Relaxed structures from a DFT study of an N vacancy near the interface of Si3N4 on the polar faces of GaN

They can include metastable forms and reference structures, such as a clean host or a free molecule. Learned potentials proposed many of the starting structures, and made any amorphous part.

A periodic cell (Ga75H21N145Si50, charge +3), relaxed in r2SCAN:
291
Lattice="11.4786 0 0 -0.4415 11.4701 0 -0.2932 -0.2245 23.9293" pbc="T T T"
H 7.227 10.316 0.003
N 10.165 1.234 0.437
N 0.024 6.611 0.607
N 9.186 4.402 0.688
N 6.992 1.965 0.8
N 3.848 2.716 0.836
N 0.763 3.569 0.844
N 6.133 4.982 0.765
N 2.165 8.854 0.842
N 10.538 9.631 0.779
N 4.306 11.088 0.771
N 1.687 0.441 0.886
N 3.049 5.776 0.905
N 8.303 7.355 0.911
N 5.261 8.079 0.884
N 7.418 10.401 0.991
Ga 8.738 2.499 1.262
Ga 9.23 10.969 1.318
Ga 0.383 1.693 1.377
Ga 5.697 3.177 1.422
Ga 4.771 6.268 1.421
Ga 1.771 7.042 1.412
Ga 10.119 7.846 1.377
Ga 0.832 10.166 1.392
Ga 6.537 0.267 1.455
Ga 3.4 0.905 1.464
Ga 2.579 4.062 1.482
Ga 10.94 4.86 1.456
Ga 7.85 5.563 1.468
Ga 3.919 9.338 1.497
Ga 6.998 8.614 1.552
N 0.356 1.74 3.339
N 8.793 2.503 3.266
N 10.103 7.847 3.321
N 9.218 10.938 3.29
N 6.532 0.197 3.397
N 3.471 0.947 3.403
N 5.655 3.258 3.37
N 2.57 4.005 3.412
N 10.964 4.825 3.36
N 7.873 5.55 3.38
N 4.807 6.314 3.379
N 1.693 7.086 3.369
N 3.908 9.365 3.409
N 0.813 10.128 3.356
N 7 8.611 3.452
Ga 1.68 0.451 4.002
Ga 10.085 1.233 3.996
Ga 7.012 1.993 3.97
Ga 3.904 2.733 4.036
Ga 0.8 3.507 4.014
Ga 9.203 4.264 3.995
Ga 6.102 5.029 4.024
Ga 3.025 5.805 4.007
Ga -0.06 6.6 4.031
Ga 8.345 7.335 4.024
Ga 2.123 8.867 4.029
Ga 10.525 9.65 3.982
Ga 7.455 10.424 4.007
Ga 5.229 8.086 4.057
Ga 4.346 11.155 4.06
N 7.004 1.987 5.932
N 9.21 4.272 5.938
N 10.527 9.649 5.934
N 1.685 0.457 5.963
N 10.091 1.224 5.953
N 3.898 2.741 5.98
N 0.808 3.506 5.96
N 6.109 5.032 5.96
N 3.019 5.802 5.957
N -0.069 6.581 5.969
N 8.338 7.344 5.958
N 5.221 8.094 5.986
N 2.124 8.876 5.971
N 7.45 10.414 5.953
N 4.338 11.161 5.998
Ga 6.558 0.208 6.598
Ga 3.443 0.964 6.626
Ga 0.375 1.728 6.63
Ga 8.76 2.49 6.59
Ga 5.671 3.243 6.595
Ga 2.574 4.021 6.609
Ga 10.974 4.786 6.594
Ga 7.88 5.553 6.564
Ga 4.782 6.3 6.604
Ga 1.708 7.085 6.598
Ga 10.098 7.879 6.6
Ga 6.999 8.624 6.574
Ga 3.891 9.37 6.61
Ga 0.804 10.152 6.625
Ga 9.212 10.911 6.607
N 8.755 2.494 8.541
N 5.661 3.236 8.547
N 10.988 4.787 8.545
N 7.875 5.563 8.5
N 4.784 6.287 8.549
N 1.714 7.088 8.539
N 10.105 7.904 8.548
N 6.99 8.626 8.515
N 3.887 9.357 8.549
N 6.542 0.194 8.559
N 3.441 0.969 8.583
N 0.386 1.725 8.602
N 2.573 4.016 8.566
N 0.815 10.152 8.595
N 9.211 10.91 8.565
Ga 9.199 4.298 9.122
Ga -0.06 6.599 9.13
Ga 8.328 7.354 9.109
Ga 5.23 8.083 9.132
Ga 10.082 1.225 9.193
Ga 6.989 1.976 9.184
Ga 3.894 2.751 9.216
Ga 0.826 3.511 9.239
Ga 6.125 5.017 9.151
Ga 3.01 5.799 9.193
Ga 2.129 8.86 9.216
Ga 7.44 10.395 9.174
Ga 4.315 11.141 9.166
Ga 1.704 0.444 9.287
Ga 10.541 9.681 9.27
N 8.336 7.377 11.027
N 10.061 1.241 11.136
N 9.19 4.338 11.05
N 6.138 4.985 11.107
N 3.003 5.796 11.149
N -0.064 6.632 11.052
N 5.237 8.044 11.073
N 7.426 10.39 11.143
N 4.271 11.093 11.109
N 6.986 1.956 11.158
N 3.892 2.759 11.187
N 0.821 3.524 11.245
N 2.14 8.832 11.179
N 1.722 0.432 11.288
N 10.551 9.744 11.309
Ga 10.951 4.865 11.638
Ga 6.477 0.147 11.694
Ga 8.769 2.56 11.689
Ga 7.868 5.624 11.696
Ga 4.797 6.25 11.688
Ga 10.085 7.899 11.699
Ga 6.992 8.589 11.684
Ga 3.926 9.28 11.736
Ga 3.499 0.963 11.848
Ga 5.672 3.221 11.767
Ga 1.67 7.05 11.792
Ga 9.122 10.995 11.847
Ga 0.341 1.71 11.858
Ga 2.591 4.049 11.903
Ga 0.917 10.101 11.993
H 0.196 1.52 13.399
N 6.083 -0.051 13.526
H 3.879 1.154 13.467
N 8.93 2.943 13.546
N 10.775 5.197 13.577
N 8.069 5.785 13.625
N 5.001 6.09 13.6
N 9.989 7.816 13.602
N 6.969 8.286 13.582
N 1.407 7.102 13.728
N 4.052 8.662 13.746
N 2.939 4.276 13.825
N 9.005 -0.027 13.927
N 5.561 3.133 13.874
H -0.038 4.527 13.99
N 1.558 9.783 13.974
H 6.536 3.362 14.102
Si 9.13 4.566 14.071
Si 8.392 7.434 14.128
H 4.257 9.605 14.115
Si -0.229 6.83 14.228
Si 5.492 7.609 14.185
H 0.427 2.65 14.432
Si 4.569 4.636 14.365
Si 5.535 1.292 14.516
Si 2.386 8.314 14.47
H 9.3 10.94 14.464
Si 6.936 11.15 14.602
Si 8.803 1.69 14.688
N 0.516 3.38 15.149
N 7.212 1.351 15.236
Si 2.12 3.913 15.294
Si 0.899 10.57 15.27
N 1.507 0.782 15.509
N 9.174 4.316 15.739
N 10.678 10.6 15.709
N 8.47 7.902 15.829
N 4.624 0.448 15.9
N 10.059 1.794 15.904
N 3.318 2.757 15.866
N 5.702 7.628 15.901
N 6.552 10.164 15.921
N -0.404 6.804 15.978
N 4.68 4.84 16.092
Si 10.564 3.417 16.155
N 2.807 8.008 16.173
Si -0.128 0.776 16.274
Si 3.002 1.167 16.274
H 9.018 5.101 16.358
N 1.896 5.263 16.418
Si 7.032 8.591 16.432
Si 9.798 7.607 16.858
Si 4.39 7.909 16.893
N 1.323 10.027 16.936
Si 5.254 10.862 16.916
H 6.387 2.056 17.032
Si 4.521 3.358 16.991
Si 0.386 5.722 17.127
Si 3.406 5.407 17.196
Si -0.33 10.188 17.326
N 4.241 9.55 17.55
N 11.039 4.157 17.596
Si 2.516 9.113 17.612
N 5.667 2.347 17.703
N 2.569 1.368 17.924
H 6.836 6.028 17.875
N -0.131 0.31 18.013
N 9.41 6.443 18.035
N 10.409 8.855 17.971
N 4.056 6.694 18.093
N 7.105 8.766 18.143
N 6.856 0.118 18.162
N 3.472 4.024 18.207
H 1.936 0.665 18.282
H 8.757 2.159 18.703
Si 7.979 5.997 18.806
Si 2.665 2.738 18.941
Si 7.389 10.361 18.863
Si 5.925 1.276 19.138
Si 10.095 3.889 19.067
N 9.667 2.208 19.154
Si 10.725 6.557 19.183
Si 10.374 0.678 19.429
N 8.413 4.442 19.374
N 2.036 8.776 19.399
N 9.005 10.647 19.484
Si 6.547 8.13 19.716
Si 10.151 9.279 19.668
Si 4.339 6.287 19.781
N 4.987 -0.065 19.944
N 1.314 3.045 19.993
N -0.432 5.059 19.985
N 3.838 2.312 20.097
N 5.446 4.914 20.15
N 7.574 6.892 20.244
N 6.421 2.484 20.346
N 2.542 5.917 20.302
N 10.047 7.713 20.285
N 4.927 7.917 20.255
N 6.657 9.762 20.308
Si 7.157 4.034 20.447
N 2.156 0.35 20.499
Si 1.812 7.429 20.465
Si 1.135 4.67 20.63
Si 1.701 10.119 20.6
Si 4.916 3.38 20.742
N -0.025 9.904 20.656
Si 3.796 0.762 20.781
Si 4.819 9.753 20.787
N 11.003 0.932 21.146
Si 1.132 1.611 21.069
H -0.397 10.726 21.154
Si 8.797 7.365 21.44
N 3.138 9.848 21.654
N 0.764 7.467 21.849
H 0.21 8.325 21.753
Si 7.31 10.097 21.9
N 8.376 0.295 22.128
N 7.378 4.303 22.178
N 8.323 8.777 22.246
N 0.782 4.843 22.335
N 4.528 3.638 22.401
N 9.588 6.016 22.366
N 5.55 10.133 22.391
H 7.565 0.833 22.457
N 4.088 0.929 22.46
Si 9.812 1.261 22.508
N 10.139 3.042 22.51
N 1.684 2.297 22.555
H 5.504 6.117 22.558
Si -0.166 6.224 22.76
Si 8.982 4.392 22.85
Si 5.799 4.723 22.95
Si 3.449 2.401 23.047
Si 4.074 10.819 22.957
Si 0.386 3.352 23.056
H 1.918 8.608 23.75
H 10.152 9.381 23.688
H 7.969 7.261 23.828
H 5.007 7.908 23.794

A periodic cell (Ga75H21N145Si50, charge +3), relaxed in r2SCAN:
291
Lattice="11.4786 0 0 -0.4415 11.4701 0 -0.2932 -0.2245 23.9293" pbc="T T T"
H 7.366 10.367 0.044
N 10.184 1.25 0.43
N 0.03 6.639 0.594
N 9.194 4.42 0.684
N 1.728 0.468 0.831
N 6.997 1.957 0.761
N 3.854 2.748 0.837
N 0.775 3.605 0.811
N 6.135 4.99 0.755
N 3.067 5.815 0.818
N 2.213 8.908 0.84
N 10.579 9.655 0.796
N 8.326 7.371 0.938
N 5.295 8.116 0.891
N 4.411 11.197 0.922
N 7.474 10.431 1.042
Ga 8.749 2.519 1.257
Ga 0.435 1.709 1.36
Ga 5.712 3.185 1.43
Ga 10.959 4.888 1.449
Ga 4.758 6.294 1.416
Ga 1.811 7.074 1.381
Ga 10.147 7.871 1.393
Ga 0.88 10.22 1.406
Ga 9.291 10.99 1.359
Ga 3.374 0.963 1.524
Ga 2.594 4.138 1.47
Ga 7.853 5.579 1.469
Ga 3.956 9.371 1.508
Ga 6.659 0.315 1.609
Ga 7.027 8.636 1.577
N 0.373 1.765 3.327
N 8.804 2.52 3.258
N 1.712 7.114 3.349
N 10.122 7.869 3.33
N 9.251 10.958 3.318
N 3.49 0.977 3.44
N 5.675 3.273 3.37
N 2.586 4.029 3.399
N 10.98 4.847 3.351
N 7.887 5.565 3.378
N 4.827 6.338 3.374
N 3.935 9.394 3.416
N 0.838 10.151 3.367
N 6.58 0.222 3.493
N 7.023 8.634 3.472
Ga 1.69 0.473 4.014
Ga 10.111 1.261 4.003
Ga 7.037 2.035 4.019
Ga 3.916 2.767 4.048
Ga 0.82 3.528 4.008
Ga 9.222 4.285 3.991
Ga 6.113 5.053 4.025
Ga 3.038 5.832 3.997
Ga -0.033 6.62 4.026
Ga 8.366 7.349 4.031
Ga 2.143 8.887 4.03
Ga 10.561 9.666 3.999
Ga 5.247 8.103 4.065
Ga 7.499 10.43 4.057
Ga 4.361 11.178 4.086
N 9.223 4.284 5.934
N 3.031 5.819 5.948
N 10.544 9.66 5.947
N 1.695 0.472 5.971
N 10.103 1.239 5.958
N 7.02 2.008 5.961
N 3.913 2.761 5.986
N 0.82 3.522 5.954
N 6.122 5.046 5.959
N -0.055 6.595 5.964
N 8.354 7.353 5.962
N 5.238 8.107 5.991
N 2.142 8.89 5.971
N 7.472 10.421 5.987
N 4.353 11.174 6.015
Ga 6.572 0.219 6.61
Ga 3.454 0.981 6.627
Ga 0.388 1.745 6.63
Ga 8.779 2.506 6.603
Ga 5.681 3.263 6.606
Ga 2.584 4.038 6.603
Ga 10.988 4.801 6.588
Ga 7.892 5.562 6.565
Ga 4.793 6.313 6.6
Ga 1.721 7.1 6.594
Ga 10.112 7.888 6.604
Ga 7.014 8.629 6.587
Ga 3.906 9.38 6.616
Ga 0.823 10.164 6.629
Ga 9.234 10.925 6.622
N 8.763 2.498 8.55
N 10.991 4.795 8.54
N 7.882 5.569 8.5
N 4.791 6.293 8.543
N 1.718 7.094 8.533
N 6.999 8.626 8.523
N 6.551 0.197 8.565
N 3.446 0.974 8.579
N 0.392 1.731 8.601
N 5.67 3.242 8.551
N 2.579 4.023 8.556
N 10.111 7.91 8.551
N 3.897 9.359 8.551
N 0.824 10.158 8.599
N 9.22 10.914 8.576
Ga 9.204 4.304 9.12
Ga 6.13 5.023 9.149
Ga -0.054 6.606 9.125
Ga 8.336 7.357 9.115
Ga 5.238 8.085 9.134
Ga 10.091 1.229 9.194
Ga 6.994 1.978 9.187
Ga 3.9 2.756 9.205
Ga 0.832 3.519 9.225
Ga 3.016 5.805 9.181
Ga 2.139 8.863 9.211
Ga 7.446 10.396 9.176
Ga 4.32 11.145 9.16
Ga 1.71 0.451 9.281
Ga 10.55 9.683 9.273
N 9.186 4.333 11.05
N 8.34 7.373 11.036
N 10.065 1.232 11.137
N 6.136 4.983 11.099
N 3.001 5.794 11.129
N -0.069 6.634 11.051
N 5.243 8.043 11.073
N 7.424 10.382 11.142
N 4.266 11.091 11.099
N 6.985 1.945 11.16
N 3.894 2.754 11.168
N 0.816 3.527 11.224
N 2.145 8.828 11.17
N 1.72 0.433 11.29
N 10.554 9.739 11.313
Ga 10.948 4.863 11.612
Ga 6.471 0.135 11.698
Ga 8.766 2.549 11.671
Ga 7.859 5.619 11.692
Ga 4.791 6.247 11.68
Ga 10.082 7.901 11.704
Ga 6.992 8.584 11.692
Ga 3.931 9.278 11.732
Ga 3.503 0.965 11.818
Ga 0.343 1.717 11.842
Ga 5.672 3.218 11.762
Ga 1.676 7.043 11.772
Ga 9.116 10.985 11.838
Ga 2.589 4.045 11.877
Ga 0.925 10.095 11.983
H 0.197 1.578 13.391
N 6.032 -0.122 13.516
H 3.915 1.163 13.472
N 8.934 2.913 13.535
N 10.765 5.187 13.57
N 8.063 5.762 13.623
N 4.978 6.08 13.583
N 9.984 7.816 13.625
N 6.974 8.268 13.594
N 1.397 7.09 13.711
N 4.055 8.648 13.735
N 5.545 3.119 13.835
N 2.919 4.213 13.768
N 8.958 -0.061 13.908
H -0.023 4.531 13.944
N 1.57 9.775 13.937
Si 9.113 4.539 14.043
H 6.51 3.338 14.101
Si 8.384 7.398 14.126
H 4.261 9.596 14.093
Si -0.224 6.828 14.175
Si 5.486 7.578 14.175
H 0.342 2.709 14.348
Si 4.536 4.613 14.306
Si 2.392 8.295 14.439
H 9.251 10.909 14.446
Si 5.456 1.245 14.475
Si 8.737 1.643 14.649
Si 6.883 11.117 14.591
N 7.155 1.325 15.203
N 0.49 3.353 15.151
Si 2.165 3.778 15.206
Si 0.886 10.546 15.219
N 1.466 0.763 15.481
N 9.146 4.266 15.717
N 10.655 10.541 15.686
N 3.34 2.669 15.842
N 4.573 0.375 15.893
N 10.006 1.709 15.869
N 5.701 7.596 15.896
N 8.464 7.833 15.856
N 6.539 10.141 15.933
N 4.673 4.793 16.043
N -0.394 6.741 16.005
Si 10.491 3.304 16.104
N 2.793 7.93 16.133
Si -0.158 0.719 16.224
Si 2.968 1.109 16.279
H 8.95 5.031 16.344
N 1.946 5.17 16.332
Si 7.02 8.567 16.427
Si 0.372 5.416 16.748
Si 4.512 3.315 16.939
Si 9.791 7.565 16.875
Si 4.375 7.876 16.871
N 1.319 9.998 16.855
Si 5.186 10.804 16.897
H 6.372 2.011 17.026
Si 3.44 5.375 17.147
Si -0.312 10.146 17.295
N 11.032 4.094 17.516
Si 2.457 9.017 17.549
N 4.2 9.489 17.539
N 5.658 2.338 17.686
H 6.894 5.952 17.838
N 2.514 1.346 17.923
N -0.14 0.281 17.977
N 10.408 8.809 17.98
N 9.447 6.446 18.118
N 4.075 6.645 18.07
N 7.105 8.756 18.149
N 6.725 0.085 18.168
N 3.479 4.007 18.182
H 1.87 0.662 18.291
Si 7.967 5.977 18.843
Si 2.679 2.725 18.912
Si 7.298 10.377 18.858
Si 10.156 3.941 19.008
Si 5.822 1.277 19.125
N 9.737 2.266 19.108
N 1.82 8.653 19.16
Si 10.382 0.691 19.382
H 8.756 2.257 19.376
Si 10.501 6.702 19.427
N 8.925 10.711 19.432
N 8.501 4.472 19.469
Si 10.039 9.359 19.617
N -0.169 5.285 19.733
Si 6.531 8.138 19.708
Si 4.342 6.258 19.769
N 3.931 2.228 20.007
N 1.387 3.123 20.01
N 4.453 11.279 19.994
N 5.481 4.873 20.126
N 4.929 7.88 20.237
N 6.46 2.446 20.34
N 7.531 6.879 20.254
N 6.612 9.755 20.32
Si 1.585 10.068 20.31
N 2.661 6.06 20.436
N 9.895 7.873 20.415
N 2.143 0.313 20.537
Si 7.164 4.021 20.468
N -0.106 9.976 20.481
Si 1.295 4.819 20.63
Si 4.945 3.343 20.724
Si 2.136 7.72 20.743
Si 3.767 0.724 20.781
Si 4.663 9.648 20.776
N 10.992 0.947 21.129
Si 1.127 1.63 21.066
H -0.417 10.772 21.058
N 2.867 9.294 21.312
Si 8.668 7.376 21.536
H 0.241 8.387 21.847
N 0.75 7.504 21.863
Si 7.234 10.094 21.904
N 8.354 0.279 22.14
N 7.369 4.299 22.187
N 0.733 4.88 22.27
N 9.574 6.025 22.33
N 4.525 3.597 22.371
N 8.146 8.748 22.351
N 5.442 10.118 22.39
N 4.05 0.908 22.468
H 7.57 0.85 22.48
Si 9.812 1.258 22.521
N 1.688 2.331 22.534
N 10.128 3.054 22.481
H 5.463 6.093 22.526
Si -0.16 6.282 22.748
Si 8.977 4.396 22.855
Si 5.78 4.714 22.949
Si 0.383 3.394 23.026
Si 3.405 2.428 23.066
Si 4.427 11.146 23.222
H 1.963 8.692 23.747
H 10.219 9.425 23.706
H 5.039 7.948 23.802
H 7.964 7.311 23.862

A periodic cell (Ga75H21N145Si50, charge +3), relaxed in r2SCAN:
291
Lattice="11.4786 0 0 -0.4415 11.4701 0 -0.2932 -0.2245 23.9293" pbc="T T T"
H 7.327 10.38 0.026
N 10.176 1.277 0.398
N 0.033 6.65 0.551
N 0.772 3.67 0.7
N 9.179 4.432 0.671
N 1.717 0.491 0.798
N 6.985 1.972 0.753
N 3.83 2.761 0.816
N 6.124 5.004 0.755
N 3.06 5.838 0.789
N 2.205 8.93 0.841
N 10.572 9.671 0.779
N 8.318 7.385 0.92
N 5.287 8.131 0.887
N 4.398 11.204 0.908
N 7.466 10.445 1.021
Ga 8.733 2.537 1.248
Ga 0.434 1.755 1.299
Ga 9.284 11.008 1.339
Ga 5.694 3.195 1.418
Ga 2.579 4.161 1.438
Ga 10.954 4.907 1.412
Ga 4.746 6.309 1.411
Ga 1.801 7.092 1.362
Ga 10.145 7.882 1.371
Ga 0.869 10.245 1.392
Ga 3.363 0.976 1.508
Ga 7.844 5.593 1.465
Ga 3.948 9.384 1.509
Ga 6.646 0.326 1.594
Ga 7.022 8.65 1.569
N 8.795 2.528 3.248
N 0.366 1.785 3.284
N 10.974 4.854 3.32
N 1.704 7.122 3.335
N 10.117 7.874 3.312
N 9.244 10.967 3.301
N 3.481 0.984 3.425
N 5.664 3.279 3.36
N 2.574 4.04 3.372
N 7.879 5.573 3.372
N 4.817 6.345 3.368
N 3.928 9.4 3.416
N 0.83 10.163 3.353
N 6.571 0.227 3.481
N 7.018 8.64 3.463
Ga 1.679 0.487 3.997
Ga 10.109 1.271 3.983
Ga 7.027 2.04 4.01
Ga 3.903 2.775 4.035
Ga 0.812 3.538 3.991
Ga 9.219 4.292 3.979
Ga 6.105 5.057 4.02
Ga 3.027 5.838 3.989
Ga -0.039 6.624 4.013
Ga 8.362 7.355 4.026
Ga 2.133 8.894 4.023
Ga 10.554 9.671 3.987
Ga 7.492 10.438 4.049
Ga 5.242 8.108 4.064
Ga 4.352 11.186 4.081
N 10.1 1.236 5.944
N 0.814 3.52 5.941
N 9.219 4.282 5.925
N 3.024 5.817 5.942
N 10.539 9.655 5.938
N 1.687 0.471 5.959
N 7.013 2.006 5.954
N 3.904 2.761 5.975
N 6.117 5.043 5.956
N -0.06 6.59 5.954
N 8.351 7.35 5.958
N 5.234 8.105 5.99
N 2.134 8.887 5.966
N 7.467 10.418 5.982
N 4.346 11.173 6.012
Ga 6.566 0.216 6.608
Ga 3.445 0.981 6.623
Ga 0.383 1.743 6.625
Ga 8.774 2.502 6.595
Ga 5.672 3.259 6.603
Ga 2.576 4.036 6.601
Ga 10.983 4.797 6.587
Ga 7.889 5.559 6.565
Ga 4.786 6.309 6.6
Ga 1.714 7.096 6.595
Ga 10.11 7.883 6.604
Ga 7.011 8.623 6.588
Ga 3.898 9.376 6.615
Ga 0.816 10.161 6.627
Ga 9.231 10.92 6.617
N 8.759 2.486 8.545
N 5.663 3.23 8.55
N 10.989 4.782 8.541
N 7.882 5.557 8.503
N 4.785 6.281 8.545
N 1.714 7.081 8.537
N 7 8.61 8.528
N 6.546 0.185 8.563
N 3.441 0.965 8.579
N 0.388 1.718 8.597
N 2.572 4.012 8.557
N 10.112 7.893 8.555
N 3.891 9.346 8.552
N 0.819 10.142 8.601
N 9.22 10.897 8.575
Ga 9.204 4.289 9.128
Ga 6.128 5.011 9.149
Ga -0.055 6.588 9.142
Ga 8.341 7.342 9.13
Ga 5.234 8.072 9.137
Ga 10.087 1.214 9.192
Ga 6.988 1.968 9.187
Ga 3.892 2.747 9.213
Ga 0.828 3.503 9.234
Ga 3.009 5.791 9.192
Ga 2.134 8.847 9.223
Ga 7.443 10.383 9.175
Ga 4.314 11.132 9.159
Ga 1.706 0.435 9.283
Ga 10.547 9.662 9.284
N 10.06 1.207 11.135
N 9.19 4.306 11.06
N 6.137 4.964 11.1
N 2.997 5.771 11.142
N -0.063 6.6 11.071
N 8.355 7.351 11.056
N 5.243 8.025 11.077
N 7.42 10.362 11.143
N 4.261 11.07 11.099
N 6.979 1.929 11.162
N 3.886 2.741 11.182
N 0.813 3.495 11.235
N 2.141 8.8 11.19
N 1.719 0.405 11.291
N 10.552 9.705 11.336
Ga 10.952 4.832 11.642
Ga 6.466 0.116 11.695
Ga 8.763 2.522 11.678
Ga 7.862 5.592 11.7
Ga 4.789 6.226 11.682
Ga 6.996 8.56 11.693
Ga 3.929 9.257 11.743
Ga 3.498 0.947 11.818
Ga 5.666 3.203 11.771
Ga 1.672 7.014 11.812
Ga 10.105 7.861 11.757
Ga 9.116 10.959 11.835
Ga 0.339 1.685 11.852
Ga 2.576 4.027 11.913
Ga 0.925 10.071 12.002
H 0.189 1.488 13.392
H 3.905 1.143 13.478
N 8.932 2.869 13.546
N 5.581 11.331 13.514
N 10.785 5.111 13.606
N 8.07 5.717 13.635
N 4.983 6.055 13.582
N 6.985 8.231 13.592
N 10.026 7.726 13.681
N 2.879 4.228 13.81
N 1.411 7.034 13.76
N 4.056 8.619 13.753
N 8.953 -0.101 13.916
N 5.523 3.104 13.851
H -0.034 4.421 13.985
N 1.564 9.729 13.973
H 6.485 3.334 14.119
Si 9.122 4.492 14.052
Si 8.398 7.356 14.121
H 4.255 9.566 14.113
Si 5.492 7.549 14.176
Si 4.499 4.606 14.317
Si -0.19 6.719 14.289
H 9.231 10.851 14.449
Si 5.445 1.229 14.475
H 0.424 2.534 14.455
Si 2.394 8.25 14.471
Si 6.872 11.093 14.587
Si 8.74 1.603 14.662
N 7.15 1.296 15.207
N 0.507 3.266 15.178
Si 2.126 3.813 15.274
Si 0.883 10.481 15.268
N 1.43 0.7 15.515
N 9.164 4.221 15.733
N 8.457 7.827 15.845
N 10.654 10.429 15.791
N 4.561 0.362 15.896
N 10.009 1.659 15.882
N 3.318 2.666 15.858
N 5.708 7.563 15.9
N 6.532 10.116 15.928
N 4.62 4.804 16.049
Si 10.53 3.264 16.091
N -0.377 6.616 16.114
N 2.798 7.89 16.172
Si -0.188 0.632 16.27
Si 2.944 1.102 16.28
H 9.059 5.035 16.32
Si 7.013 8.546 16.425
N 1.843 5.073 16.509
Si 9.78 7.482 16.812
Si 4.504 3.315 16.942
Si 4.387 7.843 16.881
N 1.363 9.977 16.903
Si 5.185 10.789 16.887
H 6.346 1.967 16.998
Si 3.398 5.373 17.185
Si 0.377 5.424 17.288
Si -0.251 10.064 17.39
N 4.232 9.466 17.546
Si 2.502 9.006 17.605
N 5.659 2.321 17.674
N 10.88 3.918 17.65
N 2.504 1.358 17.922
H 6.893 5.979 17.874
N -0.153 0.218 18.029
N 9.44 6.436 18.107
N 4.077 6.642 18.1
N 7.113 8.733 18.148
N 10.548 8.66 18.118
N 6.748 0.068 18.156
N 3.538 4.012 18.22
H 1.92 0.651 18.337
Si 9.625 3.538 18.705
Si 7.996 6.012 18.846
Si 7.298 10.343 18.841
Si 2.658 2.757 18.887
N 9.319 1.942 19.031
N 0.476 5.909 19.037
Si 5.84 1.258 19.106
Si 10.694 7.035 19.126
N 1.865 8.734 19.23
Si 10.324 0.592 19.395
N 8.393 4.425 19.422
N 8.925 10.607 19.467
H 8.457 1.889 19.579
Si 6.548 8.139 19.721
Si 4.371 6.299 19.801
Si 10.053 9.343 19.785
N 1.332 3.244 19.9
N 4.892 -0.133 19.975
N 3.821 2.283 20.066
N 5.475 4.891 20.152
N 6.4 2.45 20.335
N 7.558 6.88 20.264
N 4.953 7.91 20.252
N 6.6 9.773 20.31
Si 1.349 4.989 20.405
N 9.987 7.794 20.43
Si 1.594 10.11 20.361
N 2.113 0.359 20.509
Si 7.072 4.039 20.48
N 2.778 6.135 20.542
N -0.102 9.999 20.621
Si 4.883 3.365 20.726
Si 3.741 0.758 20.773
Si 2.203 7.779 20.816
Si 4.699 9.696 20.771
Si 1.105 1.722 20.975
N 10.96 1.026 21.052
H -0.387 10.844 21.133
N 2.912 9.377 21.374
Si 8.718 7.372 21.51
N 0.82 7.574 21.934
Si 7.262 10.125 21.882
N 0.616 4.949 22.002
H 0.353 8.479 21.979
N 8.355 0.325 22.09
N 7.348 4.314 22.18
N 9.553 6.038 22.341
N 8.221 8.795 22.276
H 7.564 0.878 22.443
N 1.67 2.405 22.448
N 10.099 3.092 22.439
N 4.511 3.618 22.379
N 5.471 10.164 22.38
N 4.019 0.916 22.462
Si 9.8 1.309 22.499
H 5.45 6.114 22.533
Si -0.168 6.331 22.692
Si 8.956 4.419 22.845
Si 0.366 3.482 22.897
Si 3.38 2.446 23.041
Si 5.761 4.732 22.952
Si 4.392 11.139 23.201
H 1.962 8.707 23.749
H 10.205 9.44 23.689
H 7.959 7.302 23.842
H 5.024 7.957 23.797
